Relaxed structures: P-62m Pd2Si(0001) on Fm-3m VH2(111)

3 cells of Pd2Si(0001) on 13 of VH2(111), with [01-10] along [3-41]; the film is strained by −4.8% and −4.8% in the plane and +7.8% along its normal. The learned potential PET-MAD placed the film on the substrate, for up to three pairs of terminations. DFT then relaxed up to 6 Å on each side of the interface, with the rest of the substrate held and the rest of the film rigid, and the same atoms of each slab alone.

The interface (104 H, 72 Pd, 36 Si and 52 V atoms), relaxed in r2SCAN+rVV10:
264
Lattice="-2.9569 10.2432 0 -7.3924 -7.6824 0 0 0 38.4" pbc="T T F"
H -7.392 -5.985 7.463
H -5.914 -3.424 7.463
H -7.392 -0.864 7.463
H -4.435 -0.864 7.463
H -1.478 -0.864 7.463
H -8.871 1.697 7.463
H -5.914 1.697 7.463
H -2.957 1.697 7.463
H -7.392 4.258 7.463
H -4.435 4.258 7.463
H -1.478 4.258 7.463
H -5.914 6.819 7.463
H -2.957 6.819 7.463
V -5.913 -5.13 8.231
V -7.391 -2.569 8.231
V -4.434 -2.569 8.231
V -8.87 -0.009 8.231
V -5.913 -0.008 8.231
V -2.956 -0.008 8.231
V -7.391 2.552 8.231
V -4.434 2.552 8.231
V -1.477 2.552 8.231
V -5.913 5.113 8.231
V -2.956 5.113 8.231
V -4.434 7.674 8.231
V -2.956 10.235 8.231
H -7.394 -4.276 8.757
H -4.437 -4.276 8.757
H -8.872 -1.716 8.757
H -5.915 -1.716 8.757
H -2.958 -1.716 8.757
H -7.394 0.845 8.757
H -4.437 0.845 8.757
H -1.48 0.845 8.757
H -8.872 3.406 8.757
H -5.915 3.406 8.757
H -2.958 3.406 8.757
H -4.437 5.967 8.757
H -2.958 8.527 8.757
H -5.916 -5.124 9.971
H -7.394 -2.563 9.971
H -4.437 -2.563 9.971
H -8.873 -0.002 9.971
H -5.916 -0.002 9.971
H -2.959 -0.002 9.971
H -0.002 -0.002 9.971
H -7.394 2.558 9.971
H -4.437 2.558 9.971
H -1.48 2.558 9.971
H -5.916 5.119 9.971
H -2.959 5.119 9.971
H -4.437 7.68 9.971
V -7.395 -4.269 10.579
V -4.438 -4.269 10.579
V -8.873 -1.708 10.579
V -5.916 -1.708 10.579
V -2.959 -1.708 10.579
V -7.395 0.852 10.579
V -4.438 0.853 10.579
V -1.481 0.853 10.579
V -8.873 3.413 10.579
V -5.916 3.413 10.579
V -2.959 3.413 10.579
V -4.438 5.974 10.579
V -2.959 8.535 10.579
H -7.395 -5.978 11.17
H -5.916 -3.417 11.17
H -7.395 -0.856 11.17
H -4.438 -0.856 11.17
H -1.481 -0.856 11.17
H -8.873 1.705 11.17
H -5.916 1.705 11.17
H -2.96 1.705 11.17
H -7.395 4.265 11.17
H -4.438 4.265 11.17
H -1.481 4.265 11.17
H -5.916 6.826 11.17
H -2.96 6.826 11.17
H -7.412 -4.255 12.374
H -4.414 -4.257 12.384
H -8.887 -1.694 12.389
H -5.915 -1.704 12.388
H -2.966 -1.734 12.389
H -7.385 0.846 12.387
H -4.442 0.843 12.387
H -1.487 0.821 12.374
H -8.844 3.417 12.374
H -5.889 3.413 12.39
H -2.982 3.418 12.385
H -4.436 5.97 12.413
H -2.954 8.505 12.385
V -7.394 -5.982 12.916
V -5.914 -3.419 12.955
V -7.391 -0.854 12.992
V -4.439 -0.857 12.993
V -1.475 -0.897 12.973
V -8.869 1.704 12.957
V -5.911 1.699 12.993
V -2.959 1.699 12.956
V -7.359 4.287 12.973
V -4.433 4.28 13.029
V -1.515 4.278 12.972
V -5.899 6.815 13.027
V -2.974 6.815 13.03
H -5.906 -5.128 13.497
H -7.413 -2.568 13.525
H -8.877 -0.003 13.549
H -2.944 -0.021 13.528
H -7.385 2.577 13.525
H -1.483 2.564 13.497
H -2.963 10.232 13.498
H -4.433 -2.568 13.55
H -5.913 -0.003 13.636
H -4.433 2.561 13.55
H -5.898 5.121 13.7
H -2.967 5.13 13.701
H -4.442 7.664 13.699
H -7.394 -5.981 14.662
H -5.936 -3.438 14.745
H -8.874 1.725 14.748
H -2.936 1.69 14.747
H -4.484 -0.874 14.821
H -1.485 -0.872 14.791
H -7.38 -0.812 14.819
H -5.877 1.666 14.819
H -7.376 4.262 14.791
H -1.489 4.274 14.79
H -4.419 4.287 14.87
H -5.905 6.796 14.869
H -2.988 6.825 14.87
V -7.401 -7.631 15.289
V -5.957 -5.168 15.287
V -4.482 -2.604 15.318
V -7.385 -2.537 15.307
V -8.882 0.047 15.317
V -2.988 -0.015 15.309
V -7.367 2.533 15.307
V -4.384 2.536 15.319
V -1.429 2.535 15.287
V -5.913 -0.004 15.494
V -5.971 5.095 15.571
V -2.912 5.081 15.572
V -4.428 7.737 15.567
H -7.364 -4.241 15.877
H -1.523 0.855 15.878
H -8.853 3.365 15.88
H -5.918 -1.744 16.029
H -3.059 -1.682 15.97
H -8.79 -1.643 15.969
H -7.419 0.865 16.028
H -4.406 0.863 16.026
H -5.891 3.306 15.97
H -4.437 5.971 15.953
H -4.552 -4.274 16.09
H -2.901 3.311 16.091
H -2.9 8.629 16.093
Si -7.393 -5.98 17.457
Pd -5.285 -4.91 17.834
Pd -3.326 -2.98 17.762
Si -8.342 -2.628 17.846
Pd -6.02 -2.199 17.792
Pd -3.966 1.011 17.791
Pd -7.78 1.184 17.79
Pd -1.979 2.999 17.831
Si -6.988 3.409 17.847
Pd -4.636 3.73 17.764
Pd -2.408 6.924 17.762
Pd -3.104 9.586 17.834
Si -2.437 -0.783 17.867
Si -4.443 5.97 17.997
Si -5.922 0.003 18.504
Pd -7.299 -4.07 19.686
Si -4.916 -3.414 19.681
Pd -4.159 -1.097 19.698
Pd -7.75 -0.985 19.697
Si -9.379 0.831 19.678
Pd -1.698 0.856 19.685
Pd -5.864 2.081 19.698
Si -3.47 2.571 19.679
Pd -8.765 3.221 19.677
Pd -2.843 4.934 19.732
Pd -6.126 5.113 19.738
Pd -4.35 7.873 19.737
Si -7.398 -5.977 21.54
Pd -5.34 -4.964 21.579
Pd -3.401 -2.988 21.614
Pd -6.085 -2.284 21.557
Pd -3.863 0.993 21.557
Pd -7.817 1.283 21.557
Pd -1.917 2.981 21.584
Pd -4.592 3.673 21.611
Si -4.442 5.973 21.62
Pd -2.377 6.989 21.611
Pd -3.113 9.656 21.581
Si -8.396 -2.576 21.652
Si -2.453 -0.855 21.651
Si -5.923 0.002 21.729
Si -6.912 3.43 21.655
Pd -7.303 -4.091 23.468
Si -4.936 -3.416 23.467
Pd -4.338 -1.027 23.467
Pd -7.606 -0.865 23.467
Pd -1.692 0.842 23.467
Si -9.371 0.852 23.467
Pd -5.824 1.884 23.468
Si -3.457 2.559 23.467
Pd -8.773 3.241 23.467
Pd -2.859 4.948 23.467
Pd -6.127 5.11 23.467
Pd -4.346 7.859 23.468
Pd -5.32 -4.966 25.35
Pd -3.402 -2.974 25.349
Pd -6.088 -2.308 25.348
Pd -3.842 1.009 25.35
Pd -7.837 1.294 25.349
Pd -1.923 3.002 25.349
Pd -4.609 3.667 25.348
Pd -2.363 6.984 25.35
Pd -3.131 9.642 25.348
Si -7.4 -5.977 25.351
Si -8.386 -2.563 25.352
Si -2.472 -0.856 25.352
Si -5.921 -0.001 25.351
Si -6.908 3.412 25.352
Si -4.443 5.974 25.351
Pd -7.308 -4.103 27.202
Si -4.936 -3.416 27.208
Pd -4.345 -1.018 27.202
Pd -7.597 -0.865 27.201
Pd -1.683 0.842 27.201
Si -9.371 0.852 27.208
Pd -5.83 1.873 27.202
Si -3.457 2.559 27.208
Pd -8.78 3.25 27.202
Pd -2.866 4.957 27.202
Pd -6.119 5.11 27.201
Pd -4.351 7.848 27.202
Pd -5.326 -4.971 29.056
Pd -3.395 -2.974 29.056
Pd -6.09 -2.301 29.055
Pd -3.848 1.004 29.056
Pd -7.83 1.294 29.056
Pd -1.916 3.001 29.056
Pd -4.612 3.674 29.055
Pd -2.369 6.979 29.056
Pd -3.133 9.65 29.055
Si -7.401 -5.977 29.287
Si -8.387 -2.562 29.255
Si -2.473 -0.855 29.255
Si -5.922 -0.002 29.287
Si -6.908 3.413 29.255
Si -4.444 5.973 29.287
Pd -7.253 -4.074 30.87
Pd -4.348 -1.082 30.873
Pd -7.645 -0.824 30.869
Pd -1.731 0.883 30.869
Pd -5.774 1.901 30.87
Pd -8.784 3.186 30.873
Pd -2.87 4.893 30.873
Pd -6.167 5.151 30.869
Pd -4.296 7.877 30.87
Si -4.937 -3.416 31.002
Si -9.372 0.852 31.002
Si -3.458 2.559 31.002

The strained slab of P-62m Pd2Si(0001) alone (72 Pd and 36 Si atoms), relaxed in r2SCAN+rVV10:
108
Lattice="-2.9569 10.2432 0 -7.3924 -7.6824 0 0 0 26.88" pbc="T T F"
Pd -5.328 -4.992 6.848
Pd -3.369 -2.965 6.849
Pd -6.107 -2.284 6.849
Pd -3.85 0.983 6.848
Pd -7.805 1.303 6.849
Pd -1.891 3.01 6.849
Pd -4.629 3.691 6.849
Pd -2.371 6.958 6.848
Pd -3.151 9.666 6.849
Si -7.396 -5.972 7.097
Si -8.386 -2.557 7.077
Si -2.472 -0.849 7.077
Si -5.918 0.003 7.097
Si -6.908 3.419 7.077
Si -4.439 5.978 7.097
Pd -7.296 -4.08 8.738
Si -4.937 -3.422 8.686
Pd -4.344 -1.052 8.738
Pd -7.603 -0.845 8.737
Si -9.373 0.846 8.686
Pd -1.689 0.862 8.737
Pd -5.817 1.895 8.738
Si -3.459 2.554 8.686
Pd -8.78 3.216 8.738
Pd -2.866 4.923 8.738
Pd -6.124 5.13 8.737
Pd -4.339 7.87 8.738
Pd -5.324 -4.972 10.596
Pd -3.399 -2.978 10.602
Pd -6.087 -2.308 10.601
Pd -3.846 1.004 10.596
Pd -7.835 1.29 10.602
Pd -1.921 2.997 10.602
Pd -4.608 3.668 10.601
Pd -2.368 6.979 10.596
Pd -3.13 9.643 10.601
Si -7.398 -5.977 10.724
Si -8.388 -2.561 10.713
Si -2.474 -0.854 10.713
Si -5.919 -0.002 10.724
Si -6.91 3.414 10.713
Si -4.441 5.973 10.724
Pd -7.304 -4.093 12.499
Si -4.936 -3.418 12.498
Pd -4.339 -1.029 12.498
Pd -7.606 -0.867 12.498
Si -9.372 0.85 12.498
Pd -1.693 0.84 12.498
Pd -5.825 1.882 12.499
Si -3.458 2.557 12.498
Pd -8.774 3.239 12.498
Pd -2.86 4.946 12.498
Pd -6.128 5.108 12.498
Pd -4.347 7.857 12.499
Si -7.401 -5.978 14.382
Pd -5.321 -4.968 14.381
Pd -3.402 -2.975 14.38
Si -8.387 -2.565 14.383
Pd -6.088 -2.31 14.379
Si -2.473 -0.857 14.383
Si -5.922 -0.003 14.382
Pd -3.842 1.008 14.381
Pd -7.838 1.293 14.38
Pd -1.924 3 14.38
Si -6.908 3.411 14.383
Pd -4.61 3.665 14.379
Si -4.444 5.972 14.382
Pd -2.364 6.983 14.381
Pd -3.131 9.64 14.379
Pd -7.309 -4.104 16.233
Si -4.936 -3.418 16.239
Pd -4.345 -1.02 16.233
Pd -7.598 -0.867 16.232
Pd -1.684 0.84 16.232
Si -9.372 0.85 16.239
Pd -5.831 1.871 16.233
Si -3.458 2.557 16.239
Pd -8.781 3.248 16.233
Pd -2.867 4.955 16.233
Pd -6.119 5.108 16.232
Pd -4.352 7.846 16.233
Pd -5.327 -4.973 18.087
Pd -3.395 -2.976 18.087
Pd -6.091 -2.302 18.086
Pd -3.848 1.002 18.087
Pd -7.831 1.292 18.087
Pd -1.917 2.999 18.087
Pd -4.612 3.673 18.086
Pd -2.37 6.977 18.087
Pd -3.134 9.648 18.086
Si -7.401 -5.979 18.318
Si -8.387 -2.563 18.286
Si -2.474 -0.856 18.286
Si -5.923 -0.003 18.318
Si -6.909 3.412 18.286
Si -4.444 5.972 18.318
Pd -7.254 -4.075 19.901
Pd -4.349 -1.084 19.904
Pd -7.646 -0.826 19.9
Pd -1.732 0.881 19.9
Pd -5.775 1.9 19.901
Pd -8.784 3.184 19.904
Pd -2.87 4.891 19.904
Pd -6.167 5.149 19.9
Pd -4.297 7.875 19.901
Si -4.938 -3.418 20.032
Si -9.373 0.85 20.032
Si -3.459 2.557 20.032

The interface (104 H, 72 Pd, 36 Si and 52 V atoms), relaxed in r2SCAN+rVV10:
264
Lattice="-2.9569 10.2432 0 -7.3924 -7.6824 0 0 0 38.4" pbc="T T F"
H -7.392 -5.985 7.494
H -5.914 -3.424 7.494
H -7.392 -0.864 7.494
H -4.435 -0.864 7.494
H -1.478 -0.864 7.494
H -8.871 1.697 7.494
H -5.914 1.697 7.494
H -2.957 1.697 7.494
H -7.392 4.258 7.494
H -4.435 4.258 7.494
H -1.478 4.258 7.494
H -5.914 6.819 7.494
H -2.957 6.819 7.494
V -5.913 -5.13 8.262
V -7.391 -2.569 8.262
V -4.434 -2.569 8.262
V -8.87 -0.009 8.262
V -5.913 -0.008 8.262
V -2.956 -0.008 8.262
V -7.391 2.552 8.262
V -4.434 2.552 8.262
V -1.477 2.552 8.262
V -5.913 5.113 8.262
V -2.956 5.113 8.262
V -4.434 7.674 8.262
V -2.956 10.235 8.262
H -7.394 -4.276 8.789
H -4.437 -4.276 8.789
H -8.872 -1.716 8.789
H -5.915 -1.716 8.789
H -2.958 -1.716 8.789
H -7.394 0.845 8.789
H -4.437 0.845 8.789
H -1.48 0.845 8.789
H -8.872 3.406 8.789
H -5.915 3.406 8.789
H -2.958 3.406 8.789
H -4.437 5.967 8.789
H -2.958 8.527 8.789
H -5.916 -5.124 10.003
H -7.394 -2.563 10.003
H -4.437 -2.563 10.003
H -8.873 -0.002 10.003
H -5.916 -0.002 10.003
H -2.959 -0.002 10.003
H -0.002 -0.002 10.003
H -7.394 2.558 10.003
H -4.437 2.558 10.003
H -1.48 2.558 10.003
H -5.916 5.119 10.003
H -2.959 5.119 10.003
H -4.437 7.68 10.003
V -7.395 -4.269 10.611
V -4.438 -4.269 10.611
V -8.873 -1.708 10.611
V -5.916 -1.708 10.611
V -2.959 -1.708 10.611
V -7.395 0.852 10.611
V -4.438 0.853 10.611
V -1.481 0.853 10.611
V -8.873 3.413 10.611
V -5.916 3.413 10.611
V -2.959 3.413 10.611
V -4.438 5.974 10.611
V -2.959 8.535 10.611
H -7.395 -5.978 11.202
H -5.916 -3.417 11.202
H -7.395 -0.856 11.202
H -4.438 -0.856 11.202
H -1.481 -0.856 11.202
H -8.873 1.705 11.202
H -5.916 1.705 11.202
H -2.96 1.705 11.202
H -7.395 4.265 11.202
H -4.438 4.265 11.202
H -1.481 4.265 11.202
H -5.916 6.826 11.202
H -2.96 6.826 11.202
H -7.37 -4.276 12.412
H -4.439 -4.283 12.426
H -8.866 -1.69 12.411
H -5.91 -1.711 12.417
H -2.97 -1.725 12.423
H -4.447 0.841 12.418
H -1.458 0.834 12.413
H -7.386 0.869 12.428
H -8.845 3.402 12.43
H -5.922 3.412 12.419
H -2.959 3.403 12.403
H -4.446 5.98 12.412
H -2.946 8.543 12.413
V -7.361 -5.987 12.999
V -5.907 -3.42 13.026
V -4.441 -0.86 13.028
V -1.488 -0.871 13.008
V -7.383 -0.834 13.003
V -8.857 1.707 13.048
V -5.912 1.715 13.025
V -2.951 1.682 12.986
V -7.385 4.263 13.044
V -4.437 4.272 12.992
V -1.468 4.268 12.969
V -5.926 6.813 13.027
V -2.963 6.835 12.997
H -1.461 2.55 13.503
H -2.951 5.125 13.534
H -7.392 -2.54 13.553
H -8.867 -0.001 13.604
H -5.909 0.015 13.649
H -2.951 -0.023 13.623
H -4.42 2.56 13.561
H -5.916 5.109 13.642
H -4.449 7.668 13.616
H -2.958 10.23 13.589
H -5.906 -5.126 13.678
H -4.441 -2.559 13.653
H -7.374 2.577 13.699
H -7.34 -6.064 14.805
H -5.925 -3.43 14.837
H -1.543 -0.92 14.826
H -7.366 -0.776 14.827
H -5.865 1.743 14.839
H -2.897 1.668 14.773
H -4.412 4.275 14.802
H -1.434 4.266 14.768
H -5.983 6.79 14.841
H -2.976 6.818 14.823
H -4.449 -0.835 14.854
H -8.785 1.722 14.87
H -7.408 4.289 14.876
V -7.395 -2.495 15.35
V -1.395 2.542 15.266
V -4.315 2.575 15.328
V -2.903 5.086 15.306
V -8.896 0.013 15.383
V -4.501 7.594 15.399
V -2.982 10.109 15.354
V -5.986 -5.122 15.545
V -4.488 -2.553 15.471
V -2.98 0.025 15.496
V -5.893 0.062 15.465
V -5.888 5.092 15.469
V -7.284 2.605 15.553
H -8.88 -1.699 15.915
H -1.445 0.826 15.924
H -8.903 3.332 15.943
H -7.465 -4.188 15.955
H -4.448 -4.234 16.123
H -2.99 -1.741 16.061
H -4.433 0.951 16.145
H -5.703 3.404 16.087
H -2.836 3.416 16.064
H -3.001 8.433 16.117
H -5.917 -1.643 16.174
H -7.401 0.873 16.153
H -4.357 5.892 16.155
Pd -2.535 2.282 17.648
Pd -6.175 -3.295 17.678
Si -8.352 -1.95 17.702
Pd -9.054 3.026 17.733
Si -7.487 -5.303 17.817
Pd -4.662 -0.848 17.811
Si -2.311 -0.21 17.826
Pd -5.406 2.135 17.817
Si -6.882 4.094 17.763
Pd -6.177 6.475 17.847
Pd -7.757 0.408 17.905
Pd -3.359 5.12 17.917
Pd -3.47 8.449 17.906
Pd -8.502 -3.757 19.48
Pd -0.788 0.664 19.533
Pd -5.328 -5.121 19.58
Si -4.795 -2.817 19.692
Pd -2.719 -1.703 19.712
Pd -6.759 -1.534 19.691
Si -5.896 0.611 19.73
Pd -3.594 0.932 19.747
Si -3.389 3.281 19.732
Pd -5.399 4.497 19.687
Si -4.383 6.621 19.657
Pd -2.062 6.826 19.708
Si -9.411 1.551 19.758
Pd -7.284 2.497 19.788
Si -8.299 -2.009 21.508
Si -2.369 -0.125 21.532
Si -6.952 4.095 21.533
Pd -3.263 5.041 21.51
Pd -6.33 6.445 21.533
Pd -3.557 8.418 21.538
Pd -6.482 -3.582 21.598
Pd -4.756 -0.881 21.572
Pd -7.74 0.417 21.576
Pd -1.919 2.257 21.603
Pd -5.097 2.396 21.593
Pd -9.254 3.316 21.613
Si -7.354 -5.323 23.437
Pd -5.055 -5.068 23.434
Si -4.889 -2.761 23.436
Pd -2.809 -1.751 23.435
Pd -6.805 -1.466 23.434
Pd -0.891 0.241 23.434
Si -5.875 0.652 23.437
Pd -3.577 0.907 23.434
Si -9.324 1.506 23.436
Pd -7.245 2.517 23.435
Si -3.41 3.214 23.436
Pd -1.331 4.224 23.435
Pd -5.326 4.509 23.434
Si -4.397 6.627 23.437
Pd -2.098 6.882 23.434
Pd -6.573 -3.625 25.315
Si -8.339 -1.908 25.315
Pd -4.792 -0.876 25.316
Si -2.425 -0.201 25.315
Pd -7.741 0.481 25.315
Pd -1.827 2.188 25.315
Pd -5.095 2.35 25.315
Pd -9.227 3.392 25.316
Si -6.86 4.067 25.315
Pd -3.313 5.099 25.316
Pd -6.262 6.456 25.315
Pd -3.616 8.325 25.315
Si -7.354 -5.321 27.131
Si -4.891 -2.761 27.121
Si -5.876 0.654 27.131
Si -9.326 1.507 27.121
Si -3.412 3.214 27.121
Si -4.397 6.629 27.131
Pd -5.054 -5.068 27.197
Pd -2.812 -1.75 27.199
Pd -6.806 -1.466 27.198
Pd -0.892 0.241 27.198
Pd -3.575 0.907 27.197
Pd -7.247 2.518 27.199
Pd -1.334 4.225 27.199
Pd -5.327 4.51 27.198
Pd -2.097 6.882 27.197
Pd -6.581 -3.604 29.061
Si -8.34 -1.908 29.13
Pd -4.772 -0.878 29.063
Si -2.426 -0.201 29.13
Pd -7.756 0.463 29.063
Pd -1.842 2.17 29.063
Pd -5.103 2.372 29.061
Pd -9.207 3.39 29.063
Si -6.861 4.067 29.13
Pd -3.293 5.097 29.063
Pd -6.278 6.438 29.063
Pd -3.624 8.347 29.061
Si -7.354 -5.325 30.693
Si -4.892 -2.762 30.696
Si -5.876 0.65 30.693
Si -9.328 1.506 30.696
Si -3.414 3.214 30.696
Si -4.397 6.625 30.693
Pd -5.076 -5.051 30.966
Pd -2.816 -1.781 30.963
Pd -6.781 -1.458 30.964
Pd -0.867 0.249 30.964
Pd -3.598 0.924 30.966
Pd -7.252 2.487 30.963
Pd -1.338 4.194 30.963
Pd -5.302 4.517 30.964
Pd -2.119 6.9 30.966

The strained slab of P-62m Pd2Si(0001) alone (72 Pd and 36 Si atoms), relaxed in r2SCAN+rVV10:
108
Lattice="-2.9569 10.2432 0 -7.3924 -7.6824 0 0 0 26.88" pbc="T T F"
Pd -6.357 -3.268 6.796
Pd -2.198 2.167 6.807
Pd -8.984 3.054 6.803
Si -8.311 -1.886 6.872
Si -2.422 -0.207 6.872
Si -6.808 4.049 6.886
Pd -3.219 5.04 7.018
Pd -6.313 6.408 7.029
Pd -3.564 8.433 7.017
Pd -4.723 -0.839 7.055
Pd -7.719 0.423 7.065
Pd -5.108 2.377 7.056
Si -7.327 -5.325 7.276
Si -4.373 6.632 8.552
Pd -5.335 -5.116 8.681
Pd -8.497 -3.707 8.686
Si -4.812 -2.804 8.718
Pd -0.745 0.539 8.693
Si -5.848 0.65 8.681
Si -9.352 1.49 8.727
Si -3.361 3.277 8.726
Pd -2.718 -1.71 8.81
Pd -5.354 4.542 8.82
Pd -2.076 6.803 8.807
Pd -6.75 -1.496 8.859
Pd -3.54 0.944 8.861
Pd -7.246 2.503 8.866
Si -8.298 -1.995 10.63
Si -2.337 -0.149 10.633
Si -6.913 4.093 10.634
Pd -3.248 5.03 10.637
Pd -6.338 6.46 10.629
Pd -3.524 8.415 10.631
Pd -6.45 -3.576 10.718
Pd -4.733 -0.866 10.688
Pd -7.743 0.438 10.684
Pd -1.884 2.243 10.714
Pd -5.069 2.399 10.694
Pd -9.209 3.291 10.719
Si -7.325 -5.323 12.543
Pd -5.026 -5.069 12.54
Si -4.86 -2.762 12.542
Pd -2.781 -1.751 12.541
Pd -6.776 -1.466 12.541
Pd -0.862 0.241 12.541
Si -5.847 0.652 12.543
Pd -3.548 0.907 12.54
Si -9.296 1.506 12.542
Pd -7.216 2.517 12.541
Si -3.382 3.213 12.542
Pd -1.302 4.224 12.541
Pd -5.297 4.509 12.541
Si -4.368 6.627 12.543
Pd -2.069 6.882 12.54
Pd -6.545 -3.625 14.421
Si -8.31 -1.909 14.421
Pd -4.763 -0.876 14.422
Si -2.396 -0.202 14.421
Pd -7.712 0.48 14.421
Pd -1.798 2.188 14.421
Pd -5.066 2.35 14.421
Pd -9.199 3.392 14.422
Si -6.832 4.066 14.421
Pd -3.285 5.099 14.422
Pd -6.234 6.456 14.421
Pd -3.588 8.325 14.421
Si -7.325 -5.321 16.237
Si -4.862 -2.762 16.227
Si -5.847 0.654 16.237
Si -9.297 1.506 16.227
Si -3.384 3.214 16.227
Si -4.369 6.629 16.237
Pd -5.025 -5.068 16.303
Pd -2.783 -1.75 16.305
Pd -6.777 -1.466 16.305
Pd -0.863 0.241 16.305
Pd -3.546 0.907 16.303
Pd -7.219 2.518 16.305
Pd -1.305 4.225 16.305
Pd -5.298 4.509 16.305
Pd -2.068 6.882 16.303
Pd -6.553 -3.604 18.167
Si -8.311 -1.908 18.236
Pd -4.743 -0.879 18.169
Si -2.397 -0.201 18.236
Pd -7.728 0.463 18.169
Pd -1.814 2.17 18.169
Pd -5.074 2.371 18.167
Pd -9.178 3.389 18.169
Si -6.833 4.067 18.236
Pd -3.265 5.097 18.169
Pd -6.249 6.438 18.169
Pd -3.596 8.347 18.167
Si -7.325 -5.325 19.799
Si -4.864 -2.762 19.802
Si -5.847 0.65 19.799
Si -9.299 1.506 19.802
Si -3.385 3.213 19.802
Si -4.369 6.625 19.799
Pd -5.048 -5.051 20.072
Pd -2.787 -1.781 20.069
Pd -6.752 -1.458 20.07
Pd -0.838 0.249 20.07
Pd -3.569 0.924 20.072
Pd -7.223 2.487 20.069
Pd -1.309 4.194 20.069
Pd -5.274 4.517 20.07
Pd -2.091 6.899 20.072
